Relaxed structures from a DFT study of interstitial H in amorphous In-Zn oxide (In:Zn = 5:1)

They can include metastable forms and reference structures, such as a clean host or a free molecule. Learned potentials proposed many of the starting structures, and made any amorphous part.

A periodic cell (HIn60O102Zn12, charge +1), relaxed in HSE06:
175
Lattice="13.3101 0 0 0 13.3101 0 0 0 13.3101" pbc="T T T"
O 1.895 4.74 0.016
O 12.53 5.457 0.03
O 4.261 7.353 0.085
O 12.039 12.671 0.158
In 2.452 8.84 0.365
In 12.698 10.556 0.394
O 6.662 0.288 0.469
In 5.647 2.155 0.544
In 9.868 2.453 0.534
O 2.86 12.615 0.53
O 3.574 2.184 0.739
In 7.937 5.065 0.762
Zn 11.13 6.69 0.801
O 7.962 8.801 0.832
O 0.367 1.932 0.878
In 5.756 8.818 0.932
O 9.621 11.983 0.964
In 0.002 3.93 1.152
In 3.52 5.55 1.177
O 7.666 3.063 1.316
In 2.082 0.98 1.501
O 1.077 10.04 1.452
O 3.956 9.587 1.683
In 9.492 10.084 1.702
O 9.482 6.017 1.828
O 11.25 3.434 1.949
In 8.01 13.006 1.88
O 6.667 6.145 1.978
O 2.478 7.299 2.048
In 11.317 12.814 2.11
O 9.842 1.054 2.156
In 2.947 11.345 2.158
O 11.814 10.808 2.392
O 12.014 6.717 2.628
O 7.689 11.112 2.643
O 5.413 1.905 2.726
In 8.058 7.568 2.718
O 1.26 12.541 2.732
O 0.943 4.733 2.833
O 4.185 4.908 2.993
O 6.054 8.608 3.011
In 0.776 6.812 3.153
O 9.715 8.704 3.16
In 10.72 5.001 3.279
In 7.485 2.709 3.362
O 2.111 1.937 3.46
In 0.292 10.436 3.492
O 4.497 11.91 3.507
O 7.535 0.667 3.739
In 3.949 3.024 3.72
In 3.743 8.369 3.685
O 12.136 0.426 3.793
In 10.885 2.107 3.811
In 6.013 5.631 3.87
O 2.34 10.068 3.91
In 6.277 10.531 4.019
In 5.409 0.311 4.13
O 9.274 3.496 4.147
In 11.245 7.982 4.324
O 13.239 8.512 4.327
In 0.855 3.43 4.449
In 0.816 0.128 4.517
O 6.238 3.741 4.649
O 12.125 3.745 4.574
O 7.681 6.77 4.662
O 2.166 6.927 4.791
O 4.842 6.902 5.01
O 9.683 11.737 5.045
O 10.729 6.04 5.095
O 4.69 9.637 5.234
O 13.115 11.575 5.273
In 3.325 11.183 5.448
O 6.363 12.283 5.445
O 10.108 1.115 5.527
O 4.572 1.728 5.458
O 2.704 3.787 5.478
O 2.49 13.028 5.643
In 8.296 13.256 5.638
Zn 6.322 7.975 5.766
In 11.358 12.656 5.808
O 0.578 1.82 5.88
O 7.22 9.717 5.871
O 10.099 8.478 6.028
In 3.529 5.629 6.094
Zn 9.28 2.953 6.184
Zn 11.839 4.859 6.316
In 9.019 6.547 6.321
In 1.494 8.114 6.301
In 2.648 1.677 6.391
In 9.181 10.3 6.434
In 5.934 2.846 6.643
O 7.717 1.761 6.674
O 1.937 10.11 6.753
Zn 13.222 10.454 7.002
O 8.295 4.641 7.107
O 10.934 3.335 7.228
O 5.114 4.656 7.183
In 6.232 11.032 7.214
O 12.992 8.292 7.258
Zn 12.414 1.914 7.407
O 7.242 7.278 7.432
O 2.872 6.981 7.483
O 11.299 10.717 7.492
O 4.322 11.782 7.544
O 8.162 11.971 7.481
O 13.252 5.151 7.607
O 11.945 0.061 7.652
O 10.544 6.478 7.976
In 10.963 8.602 8.018
O 3.141 1.373 8.29
In 6.611 5.497 8.411
O 9.057 9.459 8.477
Zn 7.771 1.318 8.628
O 5.823 1.682 8.627
In 9.797 4.561 8.65
In 2.528 10.94 8.581
In 13.15 6.798 8.824
In 4.576 0.01 8.99
O 0.235 2.208 8.993
O 0.432 10.868 9.025
Zn 13.022 3.978 9.196
In 7.328 8.392 9.22
In 11.946 12.012 9.233
O 6.572 10.342 9.255
In 3.513 7.543 9.381
O 3.823 9.578 9.399
O 8.733 2.778 9.603
In 8.546 11.333 9.561
O 5.649 7.088 9.723
O 1.43 7.821 9.671
O 8.352 5.563 9.838
O 8.479 0.102 9.917
In 1.875 1.442 9.904
O 12.005 8.404 9.938
O 11.158 3.781 10.023
O 5.901 4.333 10.047
O 2.791 12.504 9.951
Zn 5.024 2.627 10.201
O 13.196 5.45 10.534
O 10.567 10.958 10.522
In 10.276 1.831 10.639
In 0.576 9.336 10.703
O 5.514 12.57 10.712
O 11.555 0.196 10.772
O 3.232 2.733 10.787
In 4.888 10.552 10.918
O 8.525 8.52 11
In 7.69 3.819 11.112
O 3.294 6.431 11.17
In 10.587 8.845 11.372
In 5.213 5.69 11.493
Zn 8.64 6.626 11.462
In 7.211 0.158 11.727
O 1.289 0.636 11.696
O 6.394 2.202 11.768
In 11.341 4.819 11.789
O 8.242 11.511 11.77
In 1.25 6.149 11.899
O 0.248 10.977 11.864
O 3.039 10.185 12.034
In 2.123 12.053 11.98
O 10.46 6.791 12.18
In 10.211 12.31 12.201
O 7.142 5.732 12.293
O 5.91 9.51 12.326
O 9.283 0.972 12.386
O 11.51 2.625 12.403
Zn 7.792 9.747 12.378
In 12.801 1.028 12.463
H 3.948 7.282 12.456
O 0.903 8.082 12.5
Zn 3.103 3.311 12.568
O 9.276 4.091 12.569
O 4.752 4.426 13.134
O 10.903 9.573 13.278

A periodic cell (HIn60O102Zn12, charge +1), relaxed in r2SCAN:
175
Lattice="13.3101 0 0 0 13.3101 0 0 0 13.3101" pbc="T T T"
O 12.555 5.527 0.031
O 4.638 7.059 0.037
O 10.976 9.279 0.099
O 12.048 12.634 0.13
In 2.299 8.83 0.249
In 12.676 10.498 0.388
O 6.665 0.321 0.475
In 5.621 2.199 0.514
In 9.86 2.489 0.525
O 2.901 12.523 0.554
Zn 11.162 6.933 0.749
O 3.522 2.114 0.76
In 7.971 5.123 0.753
O 7.995 8.806 0.896
O 9.644 11.973 0.922
O 0.26 1.798 1.006
In 5.785 8.628 1.009
In 13.281 3.859 1.094
In 3.432 5.356 1.059
O 7.684 3.114 1.303
O 2.079 6.982 1.294
In 2.055 0.893 1.52
O 1.055 9.986 1.484
O 3.85 9.282 1.719
O 9.518 6.094 1.8
In 9.556 10.106 1.768
O 11.241 3.461 1.929
O 6.678 6.272 1.94
In 8.036 13.029 1.869
O 9.847 1.063 2.142
In 11.359 12.853 2.081
In 3.002 11.224 2.154
O 11.804 10.824 2.396
O 12.019 6.803 2.594
O 5.417 1.944 2.699
O 7.789 11.143 2.682
O 1.274 12.47 2.747
O 0.943 4.714 2.774
In 8.15 7.588 2.762
O 4.161 4.966 2.939
In 0.806 6.828 2.944
O 6.07 8.664 3.121
In 10.756 5.057 3.235
O 9.758 8.758 3.263
In 7.474 2.736 3.354
O 4.58 11.856 3.435
O 2.102 1.924 3.471
In 0.314 10.488 3.502
O 7.521 0.683 3.738
In 3.949 3.06 3.7
O 12.147 0.45 3.796
In 10.878 2.144 3.792
In 6.002 5.679 3.816
In 3.901 8.47 3.843
O 2.398 10.093 3.957
In 5.384 0.319 4.1
O 9.264 3.545 4.131
In 6.37 10.588 4.06
O 0.009 8.527 4.313
In 0.832 3.446 4.422
In 11.313 8.003 4.384
In 0.834 0.166 4.504
O 2.304 7.063 4.512
O 6.2 3.792 4.626
O 12.108 3.777 4.564
O 7.702 6.75 4.659
O 9.688 11.755 5.04
O 10.754 6.054 5.079
O 4.911 6.922 5.085
O 13.132 11.598 5.295
O 4.593 1.767 5.437
O 2.698 3.831 5.434
O 4.763 9.724 5.398
O 10.095 1.15 5.501
In 3.341 11.234 5.518
O 6.336 12.31 5.471
O 2.564 13.1 5.554
In 8.286 13.261 5.643
Zn 6.41 7.983 5.798
In 11.367 12.709 5.776
O 0.569 1.852 5.896
O 7.293 9.717 5.877
In 3.547 5.64 6.09
In 1.455 8.161 6.101
O 10.099 8.47 6.052
Zn 9.278 2.966 6.164
Zn 11.833 4.891 6.333
In 9.022 6.512 6.315
In 2.664 1.732 6.367
In 9.235 10.326 6.475
In 5.969 2.875 6.636
O 7.734 1.762 6.677
O 1.914 10.121 6.742
Zn 13.205 10.453 7.011
O 8.239 4.602 7.094
O 10.924 3.347 7.213
O 5.067 4.645 7.212
O 12.963 8.267 7.156
In 6.2 10.984 7.215
Zn 12.402 1.963 7.406
O 2.741 6.979 7.405
O 7.251 7.268 7.454
O 11.28 10.717 7.506
O 8.146 11.965 7.498
O 11.907 0.111 7.643
O 13.283 5.118 7.594
O 4.291 11.768 7.562
O 10.526 6.413 7.916
In 10.963 8.537 8.023
O 3.106 1.317 8.256
In 6.571 5.496 8.433
O 9.071 9.433 8.528
Zn 7.78 1.296 8.625
O 5.833 1.668 8.607
In 9.765 4.545 8.649
In 2.516 10.843 8.621
In 0.012 6.818 8.757
In 4.561 0.001 8.997
O 0.18 2.202 9.033
O 0.39 10.919 8.998
Zn 13.044 4 9.235
In 11.903 12.046 9.211
In 7.326 8.369 9.255
O 6.578 10.334 9.283
In 3.467 7.533 9.377
O 3.923 9.559 9.377
O 1.464 8.11 9.451
O 8.704 2.795 9.596
In 8.54 11.316 9.576
O 5.591 7.084 9.737
O 8.323 5.604 9.822
O 8.531 0.105 9.919
In 1.831 1.355 9.872
O 11.974 8.366 9.908
O 11.164 3.795 10.02
O 2.754 12.472 9.961
O 5.845 4.347 10.07
Zn 5.04 2.607 10.173
O 13.222 5.519 10.5
In 10.287 1.867 10.622
In 0.447 9.395 10.643
O 10.598 10.931 10.587
O 3.247 2.62 10.712
O 5.506 12.562 10.724
O 11.566 0.217 10.768
In 4.937 10.515 10.941
In 7.654 3.839 11.118
O 8.471 8.548 11.073
O 3.139 6.436 11.191
In 10.565 8.825 11.381
In 5.11 5.707 11.54
Zn 8.584 6.638 11.471
In 7.205 0.167 11.726
O 6.392 2.184 11.734
O 1.359 0.679 11.78
In 11.334 4.862 11.785
O 8.225 11.516 11.778
O 0.246 11.022 11.883
O 3.038 10.126 12.024
In 2.14 12.037 11.991
In 1.121 6.131 12.098
O 10.417 6.783 12.147
In 10.204 12.356 12.182
O 7.106 5.695 12.281
O 9.29 1.012 12.377
O 11.567 2.67 12.429
O 0.678 8.157 12.375
In 12.813 1.018 12.465
Zn 3.028 3.086 12.492
O 9.292 4.117 12.545
O 5.886 9.549 12.463
Zn 7.773 9.786 12.478
H 4.082 7.473 12.662
O 4.721 4.242 13.083
O 1.8 4.452 13.217

A periodic cell (HIn60O102Zn12, charge +1), relaxed in HSE06:
175
Lattice="13.3101 0 0 0 13.3101 0 0 0 13.3101" pbc="T T T"
O 12.562 5.457 0.013
O 4.668 7.117 0.041
O 12.025 12.667 0.141
In 2.277 8.846 0.283
In 12.657 10.559 0.392
O 6.668 0.31 0.473
In 5.634 2.175 0.523
In 9.876 2.469 0.526
O 2.86 12.527 0.544
O 3.557 2.083 0.709
In 7.955 5.082 0.767
Zn 11.149 6.723 0.783
O 0.328 1.845 0.925
O 7.96 8.809 0.889
In 5.76 8.736 1.004
O 9.62 12.002 0.954
In 0.008 3.87 1.122
In 3.477 5.425 1.076
O 7.672 3.087 1.315
O 2.153 7.044 1.415
In 2.076 0.915 1.509
O 1.018 10.006 1.476
O 3.838 9.344 1.724
In 9.507 10.114 1.73
O 9.508 6.026 1.822
O 11.262 3.442 1.937
In 8.015 13.03 1.879
O 6.704 6.205 1.983
In 11.321 12.847 2.092
O 9.841 1.074 2.153
In 2.989 11.263 2.163
O 11.803 10.84 2.4
O 12.022 6.75 2.6
O 5.406 1.937 2.713
In 8.128 7.57 2.739
O 7.752 11.141 2.678
O 1.283 12.505 2.74
O 0.925 4.726 2.811
O 4.173 4.953 2.945
In 0.804 6.831 2.978
O 6.048 8.66 3.098
O 9.761 8.724 3.174
In 10.755 5.012 3.266
O 2.114 1.955 3.447
In 7.477 2.727 3.358
O 4.582 11.878 3.424
In 0.299 10.477 3.497
O 7.516 0.684 3.742
In 3.951 3.063 3.705
O 12.143 0.442 3.787
In 10.881 2.124 3.805
In 6.005 5.668 3.843
In 3.876 8.477 3.827
O 2.375 10.117 3.945
In 5.382 0.322 4.108
O 9.271 3.515 4.136
In 6.343 10.586 4.057
In 11.282 7.988 4.344
O 13.28 8.52 4.299
In 0.847 3.441 4.434
In 0.83 0.154 4.498
O 2.292 7.101 4.54
O 12.119 3.749 4.577
O 6.223 3.782 4.63
O 7.703 6.769 4.66
O 10.744 6.049 5.075
O 4.9 6.915 5.077
O 9.679 11.75 5.061
O 13.133 11.601 5.281
O 4.589 1.771 5.441
O 2.708 3.838 5.45
O 4.737 9.729 5.35
O 10.098 1.127 5.507
In 3.324 11.225 5.514
O 6.341 12.315 5.463
O 2.57 13.093 5.53
In 8.286 13.261 5.644
Zn 6.409 7.976 5.793
In 11.362 12.684 5.778
O 0.597 1.835 5.876
O 7.263 9.729 5.882
O 10.096 8.476 6.024
In 3.571 5.635 6.114
In 1.462 8.149 6.14
Zn 9.283 2.954 6.176
Zn 11.826 4.882 6.333
In 9.022 6.517 6.316
In 2.671 1.707 6.367
In 9.216 10.316 6.471
In 5.966 2.869 6.632
O 7.725 1.761 6.681
O 1.922 10.113 6.751
Zn 13.211 10.455 7.014
O 8.259 4.616 7.108
O 10.928 3.341 7.224
O 5.104 4.646 7.215
O 12.978 8.268 7.174
In 6.214 11.014 7.216
Zn 12.41 1.934 7.408
O 2.777 6.981 7.414
O 7.255 7.263 7.458
O 11.286 10.706 7.491
O 8.148 11.965 7.491
O 11.929 0.08 7.629
O 13.269 5.149 7.594
O 4.302 11.761 7.562
O 10.512 6.433 7.919
In 10.962 8.549 8
O 3.082 1.272 8.254
In 6.593 5.499 8.45
O 9.069 9.436 8.508
Zn 7.755 1.316 8.641
O 5.802 1.669 8.607
In 9.773 4.547 8.65
In 2.519 10.845 8.621
In 13.288 6.823 8.773
O 0.21 2.223 9.005
O 0.398 10.906 9.011
In 4.555 13.301 9.003
Zn 13.031 4.008 9.211
In 7.324 8.385 9.236
In 11.908 12.034 9.207
O 6.579 10.337 9.268
In 3.477 7.529 9.382
O 3.895 9.554 9.405
O 1.457 8.055 9.486
O 8.717 2.786 9.615
In 8.533 11.328 9.569
O 5.612 7.092 9.732
O 8.343 5.577 9.84
O 8.476 0.099 9.922
In 1.838 1.388 9.873
O 11.966 8.38 9.903
O 11.158 3.796 10.021
O 2.791 12.432 9.973
O 5.866 4.36 10.087
Zn 5.044 2.627 10.185
O 13.221 5.511 10.5
O 10.567 10.961 10.528
In 10.278 1.854 10.644
O 3.243 2.634 10.724
In 0.46 9.366 10.656
O 5.51 12.561 10.719
O 11.549 0.21 10.757
In 4.905 10.54 10.942
O 8.482 8.523 11.045
In 7.666 3.831 11.127
O 3.183 6.418 11.172
In 10.558 8.845 11.358
Zn 8.617 6.623 11.479
In 5.145 5.725 11.552
In 7.206 0.157 11.73
O 1.304 0.625 11.704
O 6.402 2.187 11.749
In 11.336 4.84 11.777
O 8.235 11.509 11.777
O 0.251 10.986 11.887
In 1.169 6.112 12.037
In 2.126 12.024 11.983
O 3.033 10.126 12.055
O 10.45 6.796 12.181
In 10.198 12.323 12.191
O 7.133 5.685 12.294
O 9.292 0.989 12.384
O 11.541 2.64 12.407
O 0.731 8.108 12.376
Zn 7.768 9.763 12.434
In 12.805 1.016 12.45
Zn 3.064 3.152 12.506
O 5.878 9.604 12.454
O 9.296 4.101 12.563
H 4.126 7.528 12.661
O 4.731 4.289 13.101
O 1.843 4.527 13.25
O 10.878 9.557 13.28

A periodic cell (HIn60O102Zn12, charge -1), relaxed in r2SCAN:
175
Lattice="13.3101 0 0 0 13.3101 0 0 0 13.3101" pbc="T T T"
O 4.322 7.149 0.048
O 12.509 5.515 0.106
O 12.077 12.594 0.104
O 11.047 9.231 0.151
In 2.521 8.65 0.283
In 12.785 10.432 0.386
O 6.67 0.358 0.509
In 5.612 2.253 0.532
In 9.802 2.481 0.529
O 2.896 12.593 0.523
O 3.511 2.183 0.836
In 7.953 5.168 0.752
Zn 11.193 6.939 0.805
O 8.028 8.818 0.899
O 9.667 11.945 0.901
O 0.233 1.807 0.982
In 5.75 8.44 0.971
In 3.393 5.462 1.136
In 13.285 3.87 1.157
O 7.691 3.154 1.316
O 1.184 9.995 1.443
In 2.035 0.921 1.525
O 1.997 6.995 1.529
O 9.486 6.124 1.812
O 3.941 9.322 1.78
In 9.617 10.091 1.782
O 11.176 3.46 1.862
O 6.65 6.331 1.921
In 8.061 13.019 1.871
O 9.872 1.014 2.122
In 3.018 11.245 2.087
In 11.416 12.819 2.057
O 11.856 10.793 2.375
O 5.444 1.999 2.712
O 12.007 6.746 2.669
O 7.888 11.156 2.728
O 1.239 12.498 2.716
O 1.079 4.603 2.76
In 8.145 7.645 2.78
O 4.189 4.967 2.986
O 6.131 8.677 3.12
In 10.705 5.029 3.214
In 0.788 6.675 3.214
O 9.784 8.773 3.312
O 4.684 11.907 3.261
In 7.459 2.755 3.368
O 2.083 1.892 3.497
In 0.363 10.477 3.499
In 3.863 3.041 3.623
O 7.55 0.702 3.737
O 12.124 0.404 3.812
In 10.858 2.096 3.763
In 6.017 5.694 3.817
In 3.914 8.535 3.857
O 2.431 10.193 3.915
In 6.355 10.624 3.993
In 5.395 0.326 4.068
O 9.261 3.52 4.122
O 12.045 3.695 4.417
In 11.326 7.961 4.422
O 13.304 8.563 4.375
In 0.843 0.25 4.459
O 2.458 7.164 4.523
In 0.82 3.726 4.627
O 7.728 6.749 4.65
O 6.272 3.838 4.673
O 10.636 6.048 5.064
O 4.994 6.963 5.113
O 9.716 11.804 5.074
O 13.172 11.604 5.311
O 4.621 1.75 5.417
O 0.332 5.763 5.44
O 4.779 9.838 5.387
O 6.36 12.34 5.449
O 2.818 3.805 5.458
O 10.134 1.193 5.571
In 3.214 11.187 5.588
O 2.53 13.091 5.566
In 8.304 -0.001 5.66
Zn 6.482 7.993 5.783
O 7.303 9.734 5.841
In 11.417 12.711 5.821
O 0.595 1.944 5.91
In 3.616 5.659 6.027
Zn 11.958 4.966 6.104
O 10.082 8.456 6.114
Zn 9.366 3.031 6.166
In 1.261 7.797 6.155
In 2.696 1.729 6.348
In 9.024 6.535 6.327
In 9.219 10.35 6.454
In 5.964 2.883 6.613
O 7.765 1.823 6.694
O 1.903 9.945 6.767
Zn 13.237 10.37 6.974
O 8.389 4.647 7.1
In 6.164 10.996 7.145
O 11.118 3.529 7.174
O 5.128 4.666 7.229
O 12.876 8.27 7.256
Zn 12.461 2.008 7.396
O 2.745 6.86 7.413
O 7.291 7.273 7.481
O 11.28 10.768 7.494
O 8.116 11.985 7.496
O 4.261 11.761 7.588
O 11.961 0.155 7.681
H 0.06 5.078 8.071
O 10.793 6.452 8.101
In 10.927 8.653 8.089
O 3.109 1.318 8.256
In 6.532 5.547 8.508
O 9.017 9.488 8.524
Zn 7.753 1.353 8.633
O 5.808 1.692 8.622
In 2.495 10.824 8.601
In 9.828 4.595 8.668
In 12.965 6.735 8.87
O 0.251 2.267 9.026
O 0.382 10.869 8.989
In 4.555 13.308 9.032
O 6.5 10.359 9.247
In 11.929 12.039 9.225
In 7.275 8.415 9.275
Zn 13.021 3.976 9.431
In 3.351 7.426 9.352
O 1.299 7.856 9.494
O 3.768 9.474 9.463
O 8.668 2.851 9.599
In 8.481 11.353 9.575
O 5.564 7.146 9.747
O 8.328 5.638 9.819
O 8.496 0.149 9.923
In 1.849 1.329 9.885
O 11.926 8.426 9.988
O 2.737 12.456 9.954
O 11.13 3.76 10.057
Zn 5.027 2.678 10.178
O 5.782 4.439 10.161
In 10.203 1.848 10.634
In 0.507 9.321 10.645
O 10.558 10.946 10.576
O 13.05 5.489 10.671
O 5.491 12.531 10.749
O 11.528 0.224 10.759
O 3.281 2.498 10.812
O 3.04 6.138 10.985
In 4.887 10.456 10.966
In 7.594 3.905 11.125
O 8.46 8.597 11.073
Zn 8.559 6.688 11.473
In 10.537 8.849 11.455
O 1.28 0.623 11.738
In 5.013 5.901 11.681
In 7.167 0.179 11.752
O 6.386 2.209 11.752
O 0.222 10.977 11.828
O 8.194 11.534 11.775
In 11.267 4.842 11.876
In 2.11 12.012 11.998
In 1.137 6.116 12.081
O 3.068 10.161 12.104
O 10.374 6.79 12.185
In 10.204 12.345 12.182
O 7.068 5.797 12.305
O 9.246 0.986 12.398
O 11.485 2.638 12.411
O 0.813 8.138 12.407
O 5.897 9.469 12.449
In 12.772 1.025 12.466
Zn 3.07 3.182 12.533
O 9.229 4.126 12.538
Zn 7.75 9.821 12.525
O 4.728 4.299 13.158
O 1.792 4.486 13.24

A periodic cell (HIn60O102Zn12, charge -1), relaxed in HSE06:
175
Lattice="13.3101 0 0 0 13.3101 0 0 0 13.3101" pbc="T T T"
O 4.343 7.17 0.044
O 10.947 9.523 0.028
O 12.487 5.433 0.109
O 12.049 12.638 0.126
In 2.484 8.672 0.316
In 12.756 10.515 0.4
O 6.673 0.353 0.505
In 5.624 2.236 0.536
In 9.817 2.467 0.537
O 2.856 12.583 0.51
O 3.546 2.136 0.76
In 7.929 5.133 0.767
Zn 11.158 6.733 0.843
O 0.316 1.851 0.897
O 7.987 8.817 0.891
O 9.637 11.981 0.931
In 5.719 8.504 0.962
In 3.433 5.512 1.143
In 0.005 3.871 1.169
O 7.684 3.134 1.33
O 1.139 10.01 1.442
In 2.066 0.935 1.512
O 2.084 7.049 1.644
In 9.559 10.102 1.739
O 9.468 6.056 1.841
O 3.917 9.365 1.776
O 11.191 3.426 1.886
O 6.661 6.29 1.949
In 8.034 13.024 1.885
O 9.851 1.024 2.144
In 2.999 11.273 2.097
In 11.361 12.816 2.076
O 11.849 10.816 2.389
O 5.429 1.995 2.724
O 12.006 6.697 2.679
O 7.853 11.159 2.728
O 1.254 12.526 2.704
O 1.051 4.609 2.787
In 8.119 7.632 2.758
O 4.196 4.951 2.981
O 6.101 8.674 3.095
In 10.703 4.982 3.248
In 0.788 6.674 3.236
O 9.783 8.742 3.221
O 4.687 11.93 3.238
In 7.457 2.746 3.374
O 2.113 1.901 3.472
In 0.343 10.471 3.5
In 3.872 3.048 3.648
O 7.535 0.704 3.747
O 12.127 0.403 3.801
In 10.861 2.081 3.779
In 6.009 5.689 3.829
In 3.873 8.538 3.836
O 2.403 10.212 3.909
In 6.322 10.621 3.984
In 5.385 0.328 4.079
O 9.26 3.492 4.134
In 0.853 0.253 4.439
O 12.045 3.676 4.446
In 11.292 7.952 4.376
O 13.262 8.557 4.369
In 0.821 3.74 4.649
O 7.715 6.772 4.645
O 2.44 7.19 4.554
O 6.285 3.836 4.672
O 10.623 6.05 5.062
O 4.976 6.947 5.11
O 9.71 11.795 5.1
O 4.748 9.837 5.33
O 13.177 11.614 5.297
O 4.623 1.756 5.428
O 6.36 12.341 5.442
O 2.826 3.814 5.474
O 0.332 5.754 5.456
O 2.547 13.088 5.533
O 10.133 1.167 5.572
In 3.195 11.175 5.591
In 8.302 13.305 5.66
Zn 6.462 7.993 5.78
In 11.418 12.69 5.817
O 0.624 1.936 5.885
O 7.272 9.744 5.852
Zn 11.943 4.976 6.118
In 3.634 5.654 6.067
O 10.079 8.456 6.09
Zn 9.374 3.018 6.18
In 1.245 7.77 6.168
In 2.702 1.708 6.345
In 9.009 6.54 6.31
In 9.201 10.338 6.456
In 5.969 2.882 6.611
O 7.759 1.821 6.7
O 1.907 9.956 6.784
Zn 13.248 10.376 6.984
O 8.415 4.664 7.109
O 11.124 3.52 7.191
O 5.168 4.667 7.239
In 6.181 11.027 7.15
O 12.906 8.266 7.293
Zn 12.478 1.983 7.389
O 2.751 6.863 7.426
O 7.298 7.27 7.481
O 11.297 10.751 7.484
O 8.122 11.985 7.49
O 4.275 11.752 7.587
O 11.978 0.128 7.666
H 0.062 5.118 8.064
O 10.812 6.46 8.112
In 10.938 8.652 8.065
O 3.093 1.272 8.247
In 6.557 5.554 8.528
O 9.031 9.486 8.508
O 5.784 1.688 8.627
In 2.499 10.824 8.61
Zn 7.733 1.368 8.65
In 9.842 4.602 8.669
In 12.958 6.745 8.898
O 0.285 2.295 8.989
O 0.392 10.863 9.018
In 4.554 13.295 9.034
O 6.517 10.364 9.234
In 11.932 12.032 9.22
In 3.371 7.436 9.346
In 7.284 8.43 9.255
Zn 13.002 3.983 9.404
O 3.764 9.474 9.472
O 8.686 2.84 9.617
O 1.307 7.811 9.568
In 8.484 11.363 9.57
O 5.594 7.154 9.739
O 8.354 5.618 9.833
O 8.45 0.14 9.931
In 1.86 1.364 9.876
O 11.925 8.442 9.988
O 2.771 12.428 9.96
O 11.125 3.765 10.065
Zn 5.03 2.695 10.189
O 5.818 4.445 10.172
O 10.532 10.983 10.526
In 10.199 1.839 10.658
O 13.062 5.473 10.678
In 0.512 9.304 10.675
O 5.492 12.525 10.747
O 11.514 0.219 10.752
O 3.265 2.544 10.8
O 3.114 6.115 10.941
O 8.47 8.573 11.049
In 4.858 10.474 10.974
In 7.614 3.892 11.133
In 10.53 8.871 11.429
Zn 8.598 6.672 11.483
O 1.23 0.579 11.654
In 5.056 5.906 11.693
In 7.167 0.168 11.755
O 6.397 2.208 11.762
O 0.229 10.956 11.844
O 8.204 11.527 11.777
In 11.275 4.822 11.87
In 1.228 6.106 11.972
In 2.101 12.007 11.983
O 3.049 10.159 12.107
O 10.411 6.809 12.225
In 10.197 12.322 12.193
O 7.098 5.788 12.314
O 9.25 0.973 12.406
O 11.469 2.612 12.403
O 0.86 8.08 12.411
O 5.879 9.507 12.444
In 12.771 1.023 12.452
Zn 3.096 3.231 12.537
Zn 7.738 9.798 12.482
O 9.236 4.115 12.558
O 4.748 4.325 13.172
O 1.835 4.567 13.253
